Relaxed structures from a DFT study of P substituting for Ti at the coincidence interface of C54 TiSi2(001) with Ti-terminated TiN(111)

They can include metastable forms and reference structures, such as a clean host or a free molecule. Learned potentials proposed many of the starting structures, and made any amorphous part.

A periodic cell (N57PSi84Ti117), relaxed in r2SCAN with the first 59 atoms held:
259
Lattice="11.873 4.1324 0 2.3153 12.3972 0 -0.4881 -0.3071 22.7451" pbc="T T T"
N 1.489 0.721 18.71
N 5.993 2.881 18.668
N 3.136 3.07 18.7
N 7.623 5.269 18.695
N 4.684 5.479 18.718
N 9.222 7.666 18.739
N 3.45 8.088 18.72
N 10.833 10.036 18.676
N 7.937 10.29 18.726
N 2.166 10.709 18.737
N 12.441 12.46 18.709
N 9.554 12.662 18.678
N 6.671 12.865 18.701
N 11.152 15.067 18.676
N 10.489 5.062 18.759
N 1.853 5.725 18.753
N 12.097 7.457 18.769
N 6.315 7.886 18.763
N 5.061 10.464 18.775
Ti 6.109 4.567 19.762
Ti 10.93 11.698 19.77
Ti 0.026 -0.016 19.913
Ti 4.564 2.109 19.883
Ti 1.655 2.391 19.912
Ti 8.968 4.285 19.94
Ti 7.717 6.919 19.888
Ti 4.81 7.104 19.927
Ti 12.232 9.164 19.925
Ti 9.324 9.356 19.869
Ti 3.497 9.743 19.923
Ti 8.077 11.992 19.931
Ti 5.141 12.143 19.874
Ti 12.467 14.15 19.894
Ti 9.672 14.332 19.906
Ti 3.227 4.673 19.955
Ti 10.572 6.721 20.025
Ti 1.941 7.447 19.95
Ti 6.492 9.552 20.028
Si 1.203 1.204 22.134
Si 3.486 2.709 22.093
Si 8.522 5.519 22.101
Si 6.182 6.657 22.086
Si 1.659 9.376 22.079
Si 10.833 9.557 22.088
Si 8.543 10.79 22.101
Si 3.856 11.013 22.117
Si 8.488 13.602 22.071
Si 10.798 15.091 22.109
Si 3.765 5.577 22.229
Si 1.316 6.602 22.236
Ti 6.071 3.892 22.257
Ti 1.279 3.96 22.319
Ti 10.782 3.991 22.339
Ti 3.899 8.213 22.34
Ti 8.494 8.15 22.325
Ti 6.212 12.269 22.303
Ti 10.915 12.4 22.256
Si 10.831 6.714 22.496
Si 6.184 9.599 22.482
Ti 5.405 2.209 1.522
Ti 12.541 14.604 1.523
Si 3.059 3.619 1.624
Si 7.842 3.605 1.586
Si 5.35 4.958 1.601
Ti 7.787 6.333 1.612
Si 3.016 9.055 1.637
Ti 10.164 10.469 1.599
Si 3.05 11.843 1.621
Si 7.83 11.819 1.645
Si 12.59 11.865 1.598
Si 5.335 13.22 1.595
Si 10.096 13.211 1.576
Ti 0.69 2.173 1.716
Si 10.112 4.978 1.686
Ti 3.03 6.338 1.679
Si 5.467 7.713 1.7
Si 10.153 7.722 1.722
Si 7.787 9.066 1.709
Si 12.484 9.073 1.68
Ti 5.375 10.488 1.704
Ti 3.061 2.194 3.747
Si 5.478 3.571 3.725
Si 10.243 3.571 3.749
Si 10.201 11.873 3.736
Si 7.715 13.211 3.724
Si 12.483 13.214 3.72
Ti 10.14 14.589 3.744
Si 0.653 0.763 3.82
Si 0.713 3.587 3.787
Si 3.024 4.931 3.78
Si 7.761 4.909 3.77
Ti 5.427 6.297 3.796
Ti 10.184 6.307 3.829
Si 3.082 7.711 3.792
Si 7.828 7.687 3.801
Si 5.391 9.054 3.802
Si 10.144 9.09 3.78
Ti 3.03 10.455 3.786
Ti 7.789 10.463 3.795
Ti 12.544 10.485 3.771
Si 5.438 11.881 3.8
Si 4.293 1.51 5.869
Si 1.828 2.805 5.88
Si 6.574 2.835 5.898
Ti 4.239 4.221 5.893
Ti 9.01 4.211 5.904
Si 1.876 5.612 5.88
Si 6.66 5.584 5.931
Si 8.928 6.945 5.934
Si 4.185 6.969 5.919
Ti 6.594 8.331 5.919
Ti 11.341 8.344 5.88
Ti 1.822 8.365 5.875
Si 4.251 9.741 5.921
Si 8.998 9.723 5.893
Si 6.544 11.085 5.898
Si 11.291 11.13 5.881
Ti 4.198 12.476 5.949
Ti 8.945 12.495 5.854
Si 11.383 13.88 5.901
Si 13.638 15.226 5.947
Si 11.414 5.588 5.959
Si 11.337 9.746 7.944
Ti 1.9 4.191 7.979
Si 9.069 5.6 8.049
Si 1.827 6.959 7.994
Si 11.316 6.984 8.024
Si 2.107 9.699 7.984
Si 6.658 9.735 8.023
Si 8.942 11.084 7.958
Ti 6.556 12.507 7.972
Si 8.983 13.833 7.995
Si 11.093 15.198 7.994
Si 1.928 1.492 8.07
Si 4.203 2.834 8.056
Ti 6.625 4.19 8.14
Si 4.285 5.606 8.053
Si 6.568 6.914 8.074
Ti 4.269 8.341 8.082
Ti 8.974 8.34 8.07
Si 4.184 11.078 8.1
Ti 11.331 12.469 8.106
Ti 11.412 4.194 8.172
P 12.52 14.446 9.568
Si 12.445 8.942 9.916
Si 7.745 11.746 9.952
Ti 5.536 2.106 10.098
Ti 0.594 2.152 10.131
Ti 2.893 6.139 10.088
Ti 7.87 6.13 10.133
Ti 5.457 10.406 10.146
Ti 10.142 10.397 10.085
Si 5.184 4.886 10.323
Si 5.754 7.761 10.256
Si 10.13 7.762 10.301
Si 5.569 13.265 10.294
Si 2.932 3.437 10.352
Si 7.882 8.993 10.38
Si 12.479 11.457 10.405
Si 3.451 11.911 10.446
Si 7.549 3.632 10.486
Si 10.239 5.018 10.47
Si 3.438 8.574 10.487
Si 9.868 12.919 10.47
Ti 12.19 9.173 12.384
Ti 8.102 11.97 12.439
Ti 12.545 14.183 12.382
Ti 4.426 2.159 12.529
Ti 3.287 4.789 12.53
Ti 10.578 6.705 12.536
Ti 4.807 7.153 12.521
Ti 2.002 7.446 12.522
Ti 6.444 9.541 12.549
Ti 10.952 11.759 12.537
Ti 9.667 14.373 12.528
Ti -0.068 0.076 12.588
Ti 1.643 2.41 12.581
Ti 8.942 4.385 12.56
Ti 6.149 4.542 12.62
Ti 7.688 7.024 12.596
Ti 9.339 9.314 12.576
Ti 3.562 9.894 12.556
Ti 5.156 12.158 12.565
N 2.981 1.432 13.746
N 4.606 3.827 13.727
N 1.723 4.088 13.674
N 9.081 6.035 13.749
N 6.208 6.245 13.722
N 3.331 6.457 13.731
N 10.733 8.396 13.704
N 4.937 8.845 13.711
N 2.055 9.107 13.678
N 12.35 10.807 13.692
N 9.448 11.01 13.699
N 6.577 11.227 13.695
N 11.086 13.436 13.685
N 8.167 13.622 13.7
N 12.655 15.794 13.7
N 0.114 1.693 13.755
N 7.488 3.613 13.774
N 7.827 8.641 13.773
N 3.667 11.498 13.768
Ti 5.973 2.888 14.941
Ti 4.719 5.509 14.947
Ti 1.839 5.721 14.916
Ti 12.096 7.475 14.938
Ti 3.452 8.127 14.946
Ti 10.842 10.071 14.913
Ti 7.941 10.297 14.941
Ti 2.174 10.732 14.933
Ti 12.457 12.485 14.905
Ti 9.562 12.675 14.907
Ti 6.678 12.885 14.927
Ti 11.178 15.079 14.93
Ti 1.482 0.728 14.972
Ti 3.107 3.113 14.953
Ti 10.472 5.079 14.964
Ti 7.594 5.301 14.966
Ti 9.215 7.687 14.969
Ti 6.32 7.894 14.973
Ti 5.063 10.506 14.958
N -0.017 0 16.239
N 4.481 2.155 16.21
N 1.6 2.395 16.234
N 8.986 4.346 16.224
N 6.094 4.557 16.212
N 3.209 4.78 16.217
N 10.606 6.736 16.233
N 7.719 6.958 16.239
N 4.819 7.177 16.228
N 1.95 7.393 16.204
N 12.216 9.13 16.209
N 9.335 9.341 16.219
N 6.444 9.557 16.236
N 3.562 9.781 16.228
N 10.949 11.734 16.188
N 8.062 11.95 16.206
N 5.183 12.163 16.228
N 12.562 14.134 16.208
N 9.679 14.334 16.198
Ti 2.982 1.431 17.493
Ti 0.111 1.665 17.532
Ti 7.492 3.611 17.468
Ti 4.589 3.83 17.475
Ti 1.721 4.053 17.516
Ti 9.103 6.002 17.519
Ti 6.203 6.227 17.488
Ti 3.336 6.431 17.506
Ti 10.726 8.392 17.509
Ti 7.818 8.607 17.526
Ti 4.949 8.836 17.538
Ti 2.054 9.049 17.491
Ti 12.334 10.787 17.471
Ti 9.443 10.99 17.465
Ti 6.564 11.209 17.517
Ti 3.678 11.44 17.501
Ti 11.064 13.398 17.462
Ti 8.187 13.607 17.474
Ti 12.683 15.793 17.511

A periodic cell (N57PSi84Ti117), relaxed in r2SCAN with the first 59 atoms held:
259
Lattice="11.873 4.1324 0 2.3153 12.3972 0 -0.4881 -0.3071 22.7451" pbc="T T T"
N 1.489 0.721 18.71
N 5.993 2.881 18.668
N 3.136 3.07 18.7
N 7.623 5.269 18.695
N 4.684 5.479 18.718
N 9.222 7.666 18.739
N 3.45 8.088 18.72
N 10.833 10.036 18.676
N 7.937 10.29 18.726
N 2.166 10.709 18.737
N 12.441 12.46 18.709
N 9.554 12.662 18.678
N 6.671 12.865 18.701
N 11.152 15.067 18.676
N 10.489 5.062 18.759
N 1.853 5.725 18.753
N 12.097 7.457 18.769
N 6.315 7.886 18.763
N 5.061 10.464 18.775
Ti 6.109 4.567 19.762
Ti 10.93 11.698 19.77
Ti 0.026 -0.016 19.913
Ti 4.564 2.109 19.883
Ti 1.655 2.391 19.912
Ti 8.968 4.285 19.94
Ti 7.717 6.919 19.888
Ti 4.81 7.104 19.927
Ti 12.232 9.164 19.925
Ti 9.324 9.356 19.869
Ti 3.497 9.743 19.923
Ti 8.077 11.992 19.931
Ti 5.141 12.143 19.874
Ti 12.467 14.15 19.894
Ti 9.672 14.332 19.906
Ti 3.227 4.673 19.955
Ti 10.572 6.721 20.025
Ti 1.941 7.447 19.95
Ti 6.492 9.552 20.028
Si 1.203 1.204 22.134
Si 3.486 2.709 22.093
Si 8.522 5.519 22.101
Si 6.182 6.657 22.086
Si 1.659 9.376 22.079
Si 10.833 9.557 22.088
Si 8.543 10.79 22.101
Si 3.856 11.013 22.117
Si 8.488 13.602 22.071
Si 10.798 15.091 22.109
Si 3.765 5.577 22.229
Si 1.316 6.602 22.236
Ti 6.071 3.892 22.257
Ti 1.279 3.96 22.319
Ti 10.782 3.991 22.339
Ti 3.899 8.213 22.34
Ti 8.494 8.15 22.325
Ti 6.212 12.269 22.303
Ti 10.915 12.4 22.256
Si 10.831 6.714 22.496
Si 6.184 9.599 22.482
Ti 5.435 2.287 1.524
Ti 12.571 14.68 1.532
Si 3.095 3.7 1.628
Si 7.878 3.687 1.593
Si 5.382 5.028 1.608
Ti 7.819 6.409 1.62
Si 3.048 9.136 1.64
Ti 10.198 10.547 1.599
Si 3.079 11.923 1.627
Si 7.861 11.902 1.645
Si 12.624 11.942 1.597
Si 5.363 13.3 1.594
Si 10.13 13.293 1.583
Ti 0.722 2.259 1.72
Si 10.143 5.055 1.688
Ti 3.066 6.415 1.685
Si 5.494 7.798 1.706
Si 10.189 7.807 1.719
Si 7.823 9.149 1.714
Si 12.517 9.155 1.686
Ti 5.409 10.57 1.701
Si 5.511 3.671 3.743
Si 10.242 11.97 3.732
Si 7.75 13.319 3.722
Si 12.518 13.32 3.738
Si 0.671 0.867 3.821
Ti 3.082 2.292 3.754
Si 0.745 3.691 3.799
Si 10.263 3.672 3.771
Si 3.054 5.024 3.795
Si 7.785 5.011 3.803
Ti 5.462 6.391 3.8
Ti 10.211 6.412 3.825
Si 3.114 7.811 3.795
Si 7.857 7.791 3.805
Si 5.424 9.162 3.805
Si 10.182 9.188 3.784
Ti 3.058 10.554 3.79
Ti 7.825 10.566 3.794
Ti 12.583 10.582 3.777
Si 5.465 11.977 3.795
Ti 10.168 14.694 3.759
Ti 9.006 12.66 5.843
Si 4.351 1.665 5.858
Si 1.873 2.958 5.904
Si 6.645 3.018 5.937
Ti 4.299 4.381 5.923
Si 1.941 5.78 5.898
Si 4.26 7.116 5.921
Si 8.973 7.108 5.939
Ti 1.89 8.533 5.896
Ti 6.644 8.491 5.924
Ti 11.392 8.505 5.9
Si 4.299 9.898 5.917
Si 9.045 9.877 5.889
Si 6.602 11.25 5.895
Si 11.356 11.282 5.882
Ti 4.249 12.644 5.933
Si 11.421 14.044 5.9
Si 13.703 15.406 5.937
Ti 9.049 4.393 5.95
Si 6.715 5.783 5.992
Si 11.449 5.762 5.962
Si 9.041 11.262 7.935
Ti 1.95 4.364 7.998
Si 1.867 7.141 8.012
Si 11.345 7.157 8.049
Ti 4.319 8.502 8.044
Si 6.692 9.905 8.027
Si 11.445 9.929 7.975
Ti 6.597 12.681 7.966
Si 9.063 14.002 7.981
Si 1.949 1.629 8.096
Si 4.259 2.984 8.055
Si 4.362 5.791 8.073
Si 9.041 5.899 8.097
Ti 9.064 8.564 8.075
Si 1.954 9.9 8.06
Si 4.22 11.249 8.062
Ti 11.401 12.648 8.073
Si 11.349 15.364 8.081
Ti 6.664 4.394 8.243
Ti 11.395 4.394 8.158
Si 6.723 7.162 8.169
Si 7.865 11.942 9.897
Si 12.587 9.187 9.98
Ti 5.569 2.206 10.098
Ti 0.606 2.355 10.134
Ti 3.041 6.432 10.122
Si 3.041 9.095 10.145
Ti 10.219 10.551 10.091
Ti 5.522 10.669 10.114
Ti 12.647 14.809 10.169
Si 7.909 3.259 10.3
Si 2.901 3.511 10.335
Si 5.415 8.091 10.333
Si 7.835 9.34 10.338
Si 3.273 11.925 10.344
Si 5.571 13.354 10.315
Si 5.003 4.819 10.361
Si 10.408 5.01 10.45
Si 10.317 8.001 10.392
Si 12.517 12.061 10.362
Si 10.139 13.08 10.368
P 7.439 5.513 10.528
Ti 12.152 9.077 12.429
Ti 8.081 11.905 12.386
Ti 4.447 2.148 12.532
Ti 8.976 4.308 12.488
Ti 3.273 4.776 12.541
Ti 10.623 6.671 12.537
Ti 7.728 6.928 12.467
Ti 1.963 7.396 12.525
Ti 9.329 9.282 12.542
Ti 6.422 9.491 12.505
Ti 3.565 9.842 12.471
Ti 5.134 12.139 12.537
Ti 9.678 14.331 12.526
Ti -0.076 -0.001 12.603
Ti 1.661 2.372 12.563
Ti 6.178 4.495 12.567
Ti 4.807 7.096 12.554
Ti 10.939 11.726 12.557
Ti 12.545 14.072 12.664
N 2.985 1.405 13.742
N 0.123 1.652 13.749
N 4.609 3.812 13.719
N 1.725 4.047 13.684
N 9.091 5.991 13.699
N 6.236 6.202 13.687
N 3.324 6.427 13.743
N 10.715 8.361 13.719
N 7.819 8.585 13.72
N 4.933 8.798 13.694
N 2.1 9.037 13.712
N 12.338 10.757 13.68
N 9.433 10.976 13.693
N 6.56 11.194 13.669
N 3.659 11.439 13.745
N 11.036 13.377 13.749
N 8.162 13.582 13.688
N 7.505 3.578 13.753
N 12.659 15.765 13.761
Ti 5.974 2.866 14.928
Ti 7.602 5.276 14.934
Ti 4.727 5.483 14.945
Ti 1.836 5.695 14.923
Ti 12.1 7.443 14.941
Ti 9.212 7.661 14.938
Ti 6.329 7.862 14.944
Ti 3.442 8.098 14.945
Ti 10.839 10.043 14.916
Ti 7.933 10.266 14.916
Ti 5.059 10.466 14.928
Ti 9.55 12.647 14.916
Ti 6.674 12.855 14.912
Ti 1.484 0.699 14.961
Ti 3.105 3.086 14.952
Ti 10.471 5.049 14.961
Ti 2.191 10.69 14.97
Ti 12.448 12.431 14.952
Ti 11.171 15.047 14.967
N -0.016 -0.016 16.237
N 4.483 2.137 16.201
N 1.603 2.373 16.232
N 8.984 4.334 16.223
N 6.101 4.542 16.203
N 3.213 4.762 16.213
N 10.602 6.718 16.227
N 7.722 6.935 16.221
N 4.831 7.154 16.223
N 1.955 7.367 16.221
N 12.212 9.11 16.214
N 9.324 9.316 16.206
N 6.444 9.534 16.218
N 3.572 9.759 16.234
N 10.936 11.709 16.203
N 8.049 11.921 16.2
N 5.184 12.14 16.218
N 12.562 14.111 16.228
N 9.669 14.317 16.203
Ti 2.984 1.424 17.49
Ti 0.112 1.657 17.53
Ti 7.49 3.606 17.466
Ti 4.591 3.824 17.472
Ti 1.721 4.044 17.515
Ti 9.101 5.996 17.512
Ti 6.209 6.217 17.481
Ti 3.339 6.422 17.507
Ti 10.72 8.382 17.506
Ti 7.816 8.596 17.514
Ti 4.953 8.827 17.529
Ti 2.057 9.039 17.502
Ti 12.332 10.775 17.477
Ti 9.437 10.977 17.46
Ti 6.561 11.199 17.509
Ti 3.682 11.431 17.498
Ti 11.059 13.389 17.473
Ti 8.182 13.597 17.471
Ti 12.684 15.789 17.519

A periodic cell (N57PSi84Ti117), relaxed in r2SCAN with the first 59 atoms held:
259
Lattice="11.873 4.1324 0 2.3153 12.3972 0 -0.4881 -0.3071 22.7451" pbc="T T T"
N 1.489 0.721 18.71
N 5.993 2.881 18.668
N 3.136 3.07 18.7
N 7.623 5.269 18.695
N 4.684 5.479 18.718
N 9.222 7.666 18.739
N 3.45 8.088 18.72
N 10.833 10.036 18.676
N 7.937 10.29 18.726
N 2.166 10.709 18.737
N 12.441 12.46 18.709
N 9.554 12.662 18.678
N 6.671 12.865 18.701
N 11.152 15.067 18.676
N 10.489 5.062 18.759
N 1.853 5.725 18.753
N 12.097 7.457 18.769
N 6.315 7.886 18.763
N 5.061 10.464 18.775
Ti 6.109 4.567 19.762
Ti 10.93 11.698 19.77
Ti 0.026 -0.016 19.913
Ti 4.564 2.109 19.883
Ti 1.655 2.391 19.912
Ti 8.968 4.285 19.94
Ti 7.717 6.919 19.888
Ti 4.81 7.104 19.927
Ti 12.232 9.164 19.925
Ti 9.324 9.356 19.869
Ti 3.497 9.743 19.923
Ti 8.077 11.992 19.931
Ti 5.141 12.143 19.874
Ti 12.467 14.15 19.894
Ti 9.672 14.332 19.906
Ti 3.227 4.673 19.955
Ti 10.572 6.721 20.025
Ti 1.941 7.447 19.95
Ti 6.492 9.552 20.028
Si 1.203 1.204 22.134
Si 3.486 2.709 22.093
Si 8.522 5.519 22.101
Si 6.182 6.657 22.086
Si 1.659 9.376 22.079
Si 10.833 9.557 22.088
Si 8.543 10.79 22.101
Si 3.856 11.013 22.117
Si 8.488 13.602 22.071
Si 10.798 15.091 22.109
Si 3.765 5.577 22.229
Si 1.316 6.602 22.236
Ti 6.071 3.892 22.257
Ti 1.279 3.96 22.319
Ti 10.782 3.991 22.339
Ti 3.899 8.213 22.34
Ti 8.494 8.15 22.325
Ti 6.212 12.269 22.303
Ti 10.915 12.4 22.256
Si 10.831 6.714 22.496
Si 6.184 9.599 22.482
Ti 5.43 2.258 1.523
Ti 12.564 14.65 1.529
Si 3.089 3.668 1.618
Si 7.872 3.654 1.59
Si 5.379 5.004 1.608
Ti 7.815 6.38 1.619
Si 3.043 9.106 1.644
Ti 10.193 10.517 1.6
Si 3.075 11.886 1.621
Si 7.858 11.867 1.643
Si 12.62 11.915 1.59
Si 5.358 13.265 1.59
Si 10.122 13.259 1.583
Ti 0.716 2.223 1.714
Si 10.138 5.021 1.695
Ti 3.059 6.385 1.681
Si 5.492 7.767 1.704
Si 10.18 7.771 1.724
Si 7.812 9.115 1.715
Si 12.511 9.125 1.677
Ti 5.404 10.535 1.702
Ti 3.099 2.249 3.735
Si 5.518 3.634 3.742
Si 10.254 11.931 3.732
Si 7.764 13.274 3.717
Si 12.518 13.279 3.733
Si 0.679 0.82 3.815
Si 10.278 3.626 3.777
Si 0.746 3.655 3.782
Si 3.074 4.982 3.776
Si 7.799 4.966 3.782
Ti 5.473 6.359 3.804
Ti 10.217 6.367 3.834
Si 3.117 7.77 3.791
Si 7.876 7.755 3.811
Si 5.437 9.119 3.808
Si 10.191 9.143 3.79
Ti 3.066 10.518 3.797
Ti 7.841 10.521 3.798
Ti 12.581 10.542 3.757
Si 5.484 11.936 3.785
Ti 10.174 14.652 3.754
Si 4.341 1.591 5.85
Si 1.919 5.687 5.847
Ti 9.02 12.603 5.841
Si 1.878 2.881 5.868
Si 6.635 2.949 5.916
Ti 4.282 4.318 5.927
Ti 9.061 4.33 5.94
Si 6.729 5.694 5.949
Si 4.246 7.064 5.919
Ti 6.651 8.424 5.931
Ti 11.421 8.44 5.912
Ti 1.888 8.484 5.883
Si 4.287 9.828 5.917
Si 9.062 9.8 5.891
Si 6.612 11.186 5.889
Si 11.382 11.208 5.899
Ti 4.26 12.569 5.915
Si 11.438 13.999 5.9
Si 11.494 5.691 5.969
Si 8.999 7.042 5.967
Si 13.716 15.331 5.992
Si 1.905 7.056 7.888
Si 9.111 11.182 7.914
Si 1.984 1.624 7.986
Si 4.272 2.895 8.046
Ti 1.943 4.259 7.967
Ti 4.308 8.451 8.049
Si 6.728 9.845 8.014
Si 11.506 9.85 7.994
Ti 6.615 12.602 7.977
Si 9.084 13.943 7.984
Si 4.25 5.744 8.098
Si 9.174 5.732 8.109
Si 6.573 7.035 8.094
Si 11.479 7.079 8.103
Ti 9.088 8.46 8.098
Si 1.974 9.807 8.118
Si 4.287 11.155 8.053
Ti 11.445 12.599 8.094
Si 11.331 15.337 8.068
Ti 6.624 4.334 8.16
Ti 11.511 4.346 8.252
Si 8.005 11.878 9.854
Ti 5.633 2.268 10.077
Ti 2.404 6.018 10.058
Ti 10.312 10.52 10.109
Ti 5.572 10.579 10.125
Si 0.685 3.894 10.225
Ti 7.841 6.286 10.165
Ti 12.496 14.75 10.168
Si 3.179 3.405 10.257
Si 7.834 3.61 10.334
Si 10.067 4.96 10.349
Si 5.796 7.991 10.259
Si 3.128 11.229 10.323
Si 10.168 13.142 10.348
Si 4.987 5.184 10.369
Si 9.945 7.944 10.403
Si 3.306 8.509 10.406
Si 7.908 9.319 10.38
Si 5.992 13.099 10.441
P 0.495 1.266 10.476
Si 12.465 12.155 10.465
Ti 1.578 2.39 12.434
Ti 4.82 7.11 12.447
Ti 8.053 11.958 12.364
Ti 4.408 2.159 12.496
Ti 8.98 4.32 12.545
Ti 6.173 4.526 12.517
Ti 3.24 4.777 12.488
Ti 10.571 6.671 12.478
Ti 1.979 7.405 12.524
Ti 12.177 9.14 12.476
Ti 3.56 9.816 12.543
Ti 9.677 14.388 12.501
Ti -0.067 -0.015 12.553
Ti 9.335 9.333 12.603
Ti 6.435 9.517 12.558
Ti 10.94 11.751 12.586
Ti 5.118 12.133 12.565
Ti 7.721 6.983 12.662
Ti 12.551 14.082 12.669
N 2.951 1.433 13.706
N 0.102 1.655 13.723
N 4.602 3.832 13.676
N 1.705 4.051 13.655
N 9.102 6.006 13.749
N 6.205 6.212 13.701
N 3.332 6.436 13.705
N 10.719 8.369 13.708
N 4.94 8.805 13.71
N 2.093 9.039 13.739
N 12.338 10.793 13.706
N 9.421 11.017 13.709
N 6.557 11.219 13.684
N 11.03 13.404 13.748
N 8.156 13.609 13.669
N 7.494 3.606 13.756
N 7.825 8.634 13.771
N 3.648 11.453 13.761
N 12.662 15.781 13.774
Ti 1.48 0.715 14.945
Ti 5.963 2.886 14.904
Ti 3.085 3.106 14.919
Ti 4.724 5.494 14.917
Ti 1.826 5.703 14.919
Ti 12.093 7.458 14.923
Ti 3.449 8.102 14.95
Ti 10.837 10.054 14.931
Ti 7.93 10.283 14.943
Ti 5.051 10.487 14.947
Ti 9.546 12.67 14.919
Ti 6.669 12.877 14.909
Ti 10.469 5.061 14.96
Ti 7.589 5.277 14.953
Ti 9.223 7.687 14.98
Ti 6.324 7.879 14.972
Ti 2.192 10.708 14.977
Ti 12.446 12.444 14.964
Ti 11.159 15.058 14.97
N -0.015 -0.007 16.238
N 4.472 2.151 16.186
N 1.599 2.381 16.214
N 8.986 4.343 16.224
N 6.089 4.549 16.198
N 3.21 4.766 16.2
N 10.606 6.724 16.231
N 7.718 6.945 16.234
N 4.826 7.154 16.224
N 1.956 7.369 16.22
N 12.214 9.113 16.211
N 9.324 9.333 16.226
N 6.44 9.546 16.234
N 3.569 9.76 16.239
N 10.933 11.723 16.205
N 8.041 11.948 16.204
N 5.178 12.157 16.212
N 12.558 14.121 16.233
N 9.659 14.331 16.202
Ti 2.98 1.43 17.483
Ti 0.112 1.661 17.524
Ti 7.486 3.609 17.462
Ti 4.588 3.826 17.463
Ti 1.721 4.045 17.508
Ti 9.101 5.999 17.517
Ti 6.203 6.219 17.485
Ti 3.338 6.421 17.502
Ti 10.725 8.386 17.509
Ti 7.815 8.602 17.529
Ti 4.95 8.83 17.533
Ti 2.057 9.041 17.503
Ti 12.332 10.778 17.476
Ti 9.434 10.986 17.463
Ti 6.558 11.208 17.512
Ti 3.681 11.436 17.5
Ti 11.056 13.395 17.477
Ti 8.18 13.607 17.47
Ti 12.682 15.791 17.52
